Relaxed surfaces of Pd17In4Se4 (I4/m)

Miller indices refer to the conventional cell with roughly a = 14.6 Å, c = 4.0 Å. A slab's termination, or an adsorbate's site, needn't be the most stable one. Unless it was free, the lattice is the bulk crystal's, which may come from another functional.

A (001) slab (20 In, 85 Pd and 20 Se atoms), relaxed in r2SCAN:
125
Lattice="14.5035 0 0 0 14.5035 0 0 0 22.317" pbc="T T F"
Se 7.922 3.155 6.345
Se 3.155 6.582 6.345
Se 11.349 7.922 6.345
Se 6.582 11.349 6.345
Pd 0 0 7.249
Pd 3.712 0.625 7.173
In 12.206 1.66 7.19
In 1.66 2.297 7.19
Pd 13.879 3.712 7.173
Pd 0.625 10.792 7.173
In 12.843 12.206 7.19
In 2.297 12.843 7.19
Pd 10.792 13.879 7.173
Pd 10.094 3.502 7.312
Pd 3.502 4.409 7.312
Pd 7.519 5.323 7.323
Pd 5.323 6.985 7.323
Pd 9.181 7.519 7.323
Pd 6.985 9.181 7.323
Pd 11.001 10.094 7.312
Pd 4.409 11.001 7.312
Pd 5.781 2.794 7.435
Pd 11.71 5.781 7.435
Pd 2.794 8.722 7.435
Pd 8.722 11.71 7.435
Se 5.44 0.795 8.92
Se 13.709 5.44 8.92
Se 0.795 9.064 8.92
Se 9.064 13.709 8.92
Pd 10.255 1.446 9.131
Pd 7.958 3.208 9.1
Pd 1.446 4.249 9.131
Pd 3.208 6.546 9.1
Pd 11.295 7.958 9.1
Pd 13.057 10.255 9.131
Pd 6.546 11.295 9.1
Pd 4.249 13.057 9.131
In 5.529 4.909 9.198
In 9.595 5.529 9.198
In 4.909 8.974 9.198
In 8.974 9.595 9.198
Pd 1.968 0.276 9.253
Pd 14.228 1.968 9.253
Pd 3.719 2.544 9.276
Pd 11.959 3.719 9.276
Pd 7.252 7.252 9.296
Pd 2.544 10.785 9.276
Pd 10.785 11.959 9.276
Pd 0.276 12.536 9.253
Pd 12.536 14.228 9.253
Pd 0 0 11.159
Pd 4.126 0.502 11.159
In 12.184 1.712 11.159
Se 8.123 1.871 11.159
In 1.712 2.32 11.159
Pd 5.868 2.977 11.159
Pd 9.917 3.516 11.159
Pd 14.002 4.126 11.159
Pd 3.516 4.587 11.159
Pd 7.573 5.213 11.159
Pd 11.527 5.868 11.159
Se 1.871 6.381 11.159
Pd 5.213 6.93 11.159
Pd 9.291 7.573 11.159
Se 12.632 8.123 11.159
Pd 2.977 8.635 11.159
Pd 6.93 9.291 11.159
Pd 10.988 9.917 11.159
Pd 0.502 10.377 11.159
Pd 4.587 10.988 11.159
Pd 8.635 11.527 11.159
In 12.792 12.184 11.159
Se 6.381 12.632 11.159
In 2.32 12.792 11.159
Pd 10.377 14.002 11.159
Pd 3.719 2.544 13.041
Pd 11.959 3.719 13.041
Pd 7.252 7.252 13.021
Pd 2.544 10.785 13.041
Pd 10.785 11.959 13.041
Pd 1.968 0.276 13.064
Pd 14.228 1.968 13.064
In 5.529 4.909 13.119
In 9.595 5.529 13.119
In 4.909 8.974 13.119
In 8.974 9.595 13.119
Pd 0.276 12.536 13.064
Pd 12.536 14.228 13.064
Pd 10.255 1.446 13.186
Pd 7.958 3.208 13.217
Pd 1.446 4.249 13.186
Pd 3.208 6.546 13.217
Pd 11.295 7.958 13.217
Pd 13.057 10.255 13.186
Pd 6.546 11.295 13.217
Pd 4.249 13.057 13.186
Se 5.44 0.795 13.397
Se 13.709 5.44 13.397
Se 0.795 9.064 13.397
Se 9.064 13.709 13.397
Pd 5.781 2.794 14.882
Pd 11.71 5.781 14.882
Pd 2.794 8.722 14.882
Pd 8.722 11.71 14.882
Pd 10.094 3.502 15.005
Pd 3.502 4.409 15.005
Pd 7.519 5.323 14.994
Pd 5.323 6.985 14.994
Pd 9.181 7.519 14.994
Pd 6.985 9.181 14.994
Pd 11.001 10.094 15.005
Pd 4.409 11.001 15.005
Pd 0 0 15.068
Pd 3.712 0.625 15.144
In 12.206 1.66 15.127
In 1.66 2.297 15.127
Pd 13.879 3.712 15.144
Pd 0.625 10.792 15.144
In 12.843 12.206 15.127
In 2.297 12.843 15.127
Pd 10.792 13.879 15.144
Se 7.922 3.155 15.972
Se 3.155 6.582 15.972
Se 11.349 7.922 15.972
Se 6.582 11.349 15.972

A (001) slab with CO added as an adsorbate (1 C, 20 In, 1 O, 85 Pd and 20 Se atoms), relaxed in r2SCAN with the first 75 atoms held:
127
Lattice="14.5035 0 0 0 14.5035 0 0 0 22.317" pbc="T T F"
Se 7.922 3.155 5.095
Se 3.155 6.582 5.095
Se 11.349 7.922 5.095
Se 6.582 11.349 5.095
Pd 3.712 0.625 5.923
In 12.206 1.66 5.94
In 1.66 2.297 5.94
Pd 13.879 3.712 5.923
Pd 0.625 10.792 5.923
In 12.843 12.206 5.94
In 2.297 12.843 5.94
Pd 10.792 13.879 5.923
Pd 0 0 5.999
Pd 10.094 3.502 6.062
Pd 3.502 4.409 6.062
Pd 7.519 5.323 6.073
Pd 5.323 6.985 6.073
Pd 9.181 7.519 6.073
Pd 6.985 9.181 6.073
Pd 11.001 10.094 6.062
Pd 4.409 11.001 6.062
Pd 5.781 2.794 6.185
Pd 11.71 5.781 6.185
Pd 2.794 8.722 6.185
Pd 8.722 11.71 6.185
Se 5.44 0.795 7.67
Se 13.709 5.44 7.67
Se 0.795 9.064 7.67
Se 9.064 13.709 7.67
Pd 10.255 1.446 7.881
Pd 7.958 3.208 7.85
Pd 1.446 4.249 7.881
In 5.529 4.909 7.948
In 9.595 5.529 7.948
Pd 3.208 6.546 7.85
Pd 11.295 7.958 7.85
In 4.909 8.974 7.948
In 8.974 9.595 7.948
Pd 13.057 10.255 7.881
Pd 6.546 11.295 7.85
Pd 4.249 13.057 7.881
Pd 1.968 0.276 8.003
Pd 14.228 1.968 8.003
Pd 3.719 2.544 8.026
Pd 11.959 3.719 8.026
Pd 7.252 7.252 8.046
Pd 2.544 10.785 8.026
Pd 10.785 11.959 8.026
Pd 0.276 12.536 8.003
Pd 12.536 14.228 8.003
Pd 0 0 9.909
Pd 4.126 0.502 9.909
In 12.184 1.712 9.909
Se 8.123 1.871 9.909
In 1.712 2.32 9.909
Pd 5.868 2.977 9.909
Pd 9.917 3.516 9.909
Pd 14.002 4.126 9.909
Pd 3.516 4.587 9.909
Pd 7.573 5.213 9.909
Pd 11.527 5.868 9.909
Se 1.871 6.381 9.909
Pd 5.213 6.93 9.909
Pd 9.291 7.573 9.909
Se 12.632 8.123 9.909
Pd 2.977 8.635 9.909
Pd 6.93 9.291 9.909
Pd 10.988 9.917 9.909
Pd 0.502 10.377 9.909
Pd 4.587 10.988 9.909
Pd 8.635 11.527 9.909
In 12.792 12.184 9.909
Se 6.381 12.632 9.909
In 2.32 12.792 9.909
Pd 10.377 14.002 9.909
Pd 1.967 0.271 11.813
Pd 14.233 1.967 11.813
Pd 3.715 2.539 11.788
Pd 11.964 3.715 11.788
Pd 7.252 7.252 11.779
Pd 2.539 10.788 11.787
Pd 10.789 11.965 11.787
Pd 0.271 12.537 11.813
Pd 12.537 14.233 11.813
Pd 10.245 1.451 11.935
Pd 1.451 4.259 11.935
In 5.519 4.896 11.86
In 9.608 5.518 11.859
In 4.896 8.985 11.859
In 8.985 9.608 11.859
Pd 13.052 10.245 11.935
Pd 4.259 13.052 11.935
Pd 7.968 3.226 11.993
Pd 3.227 6.536 11.993
Pd 11.279 7.967 11.993
Pd 6.536 11.278 11.993
Se 5.438 0.791 12.14
Se 13.713 5.438 12.14
Se 0.79 9.064 12.141
Se 9.065 13.714 12.14
Pd 5.779 2.793 13.625
Pd 11.711 5.778 13.625
Pd 2.792 8.723 13.624
Pd 8.724 11.712 13.624
Pd 0 0 13.819
Pd 10.114 3.508 13.766
Pd 3.508 4.39 13.766
Pd 7.488 5.32 13.817
Pd 5.32 7.017 13.818
Pd 9.185 7.489 13.816
Pd 7.016 9.185 13.816
Pd 10.995 10.115 13.765
Pd 4.389 10.995 13.766
Pd 3.712 0.627 13.891
In 12.209 1.656 13.875
In 1.656 2.295 13.875
Pd 13.877 3.712 13.891
Pd 0.627 10.791 13.892
In 12.848 12.21 13.874
In 2.294 12.848 13.874
Pd 10.791 13.877 13.891
Se 7.94 3.084 14.693
Se 3.085 6.564 14.695
Se 11.421 7.94 14.691
Se 6.563 11.421 14.692
C 7.254 7.255 14.824
O 7.255 7.256 16.007

A (001) slab with CO added as an adsorbate (1 C, 20 In, 1 O, 85 Pd and 20 Se atoms), relaxed in r2SCAN with the first 75 atoms held:
127
Lattice="14.5035 0 0 0 14.5035 0 0 0 22.317" pbc="T T F"
Se 7.922 3.155 5.095
Se 3.155 6.582 5.095
Se 11.349 7.922 5.095
Se 6.582 11.349 5.095
Pd 3.712 0.625 5.923
In 12.206 1.66 5.94
In 1.66 2.297 5.94
Pd 13.879 3.712 5.923
Pd 0.625 10.792 5.923
In 12.843 12.206 5.94
In 2.297 12.843 5.94
Pd 10.792 13.879 5.923
Pd 0 0 5.999
Pd 10.094 3.502 6.062
Pd 3.502 4.409 6.062
Pd 7.519 5.323 6.073
Pd 5.323 6.985 6.073
Pd 9.181 7.519 6.073
Pd 6.985 9.181 6.073
Pd 11.001 10.094 6.062
Pd 4.409 11.001 6.062
Pd 5.781 2.794 6.185
Pd 11.71 5.781 6.185
Pd 2.794 8.722 6.185
Pd 8.722 11.71 6.185
Se 5.44 0.795 7.67
Se 13.709 5.44 7.67
Se 0.795 9.064 7.67
Se 9.064 13.709 7.67
Pd 10.255 1.446 7.881
Pd 7.958 3.208 7.85
Pd 1.446 4.249 7.881
In 5.529 4.909 7.948
In 9.595 5.529 7.948
Pd 3.208 6.546 7.85
Pd 11.295 7.958 7.85
In 4.909 8.974 7.948
In 8.974 9.595 7.948
Pd 13.057 10.255 7.881
Pd 6.546 11.295 7.85
Pd 4.249 13.057 7.881
Pd 1.968 0.276 8.003
Pd 14.228 1.968 8.003
Pd 3.719 2.544 8.026
Pd 11.959 3.719 8.026
Pd 7.252 7.252 8.046
Pd 2.544 10.785 8.026
Pd 10.785 11.959 8.026
Pd 0.276 12.536 8.003
Pd 12.536 14.228 8.003
Pd 0 0 9.909
Pd 4.126 0.502 9.909
In 12.184 1.712 9.909
Se 8.123 1.871 9.909
In 1.712 2.32 9.909
Pd 5.868 2.977 9.909
Pd 9.917 3.516 9.909
Pd 14.002 4.126 9.909
Pd 3.516 4.587 9.909
Pd 7.573 5.213 9.909
Pd 11.527 5.868 9.909
Se 1.871 6.381 9.909
Pd 5.213 6.93 9.909
Pd 9.291 7.573 9.909
Se 12.632 8.123 9.909
Pd 2.977 8.635 9.909
Pd 6.93 9.291 9.909
Pd 10.988 9.917 9.909
Pd 0.502 10.377 9.909
Pd 4.587 10.988 9.909
Pd 8.635 11.527 9.909
In 12.792 12.184 9.909
Se 6.381 12.632 9.909
In 2.32 12.792 9.909
Pd 10.377 14.002 9.909
Pd 14.231 1.961 11.813
Pd 3.706 2.528 11.812
Pd 11.96 3.715 11.792
Pd 7.25 7.251 11.77
Pd 2.544 10.784 11.786
Pd 10.78 11.958 11.792
Pd 0.281 12.543 11.811
Pd 12.524 14.224 11.798
Pd 1.99 0.285 11.859
Pd 10.25 1.448 11.939
Pd 1.447 4.259 11.926
In 5.527 4.906 11.87
In 9.595 5.531 11.867
In 4.909 8.977 11.87
In 8.973 9.595 11.869
Pd 13.054 10.257 11.942
Pd 7.957 3.209 11.966
Pd 3.212 6.558 11.96
Pd 11.298 7.957 11.969
Pd 6.539 11.302 11.971
Pd 4.24 13.07 11.954
Se 5.421 0.792 12.128
Se 13.702 5.441 12.14
Se 0.786 9.065 12.15
Se 9.062 13.708 12.152
Pd 5.797 2.804 13.635
Pd 11.711 5.778 13.631
Pd 2.788 8.722 13.629
Pd 8.715 11.711 13.633
Pd 3.497 4.428 13.743
Pd 7.517 5.324 13.743
Pd 5.321 6.988 13.746
Pd 9.178 7.516 13.742
Pd 6.984 9.181 13.743
In 1.676 2.285 13.849
Pd 10.091 3.51 13.754
Pd 10.99 10.092 13.759
Pd 4.398 11 13.759
Pd 14.465 14.494 13.808
In 12.201 1.668 13.875
Pd 13.895 3.705 13.886
Pd 0.644 10.816 13.887
In 12.84 12.197 13.88
In 2.309 12.873 13.877
Pd 10.798 13.879 13.893
Pd 3.833 0.663 14.085
Se 7.932 3.17 14.738
Se 3.157 6.59 14.732
Se 11.343 7.919 14.723
Se 6.573 11.345 14.723
C 3.911 0.619 15.994
O 3.998 0.613 17.131
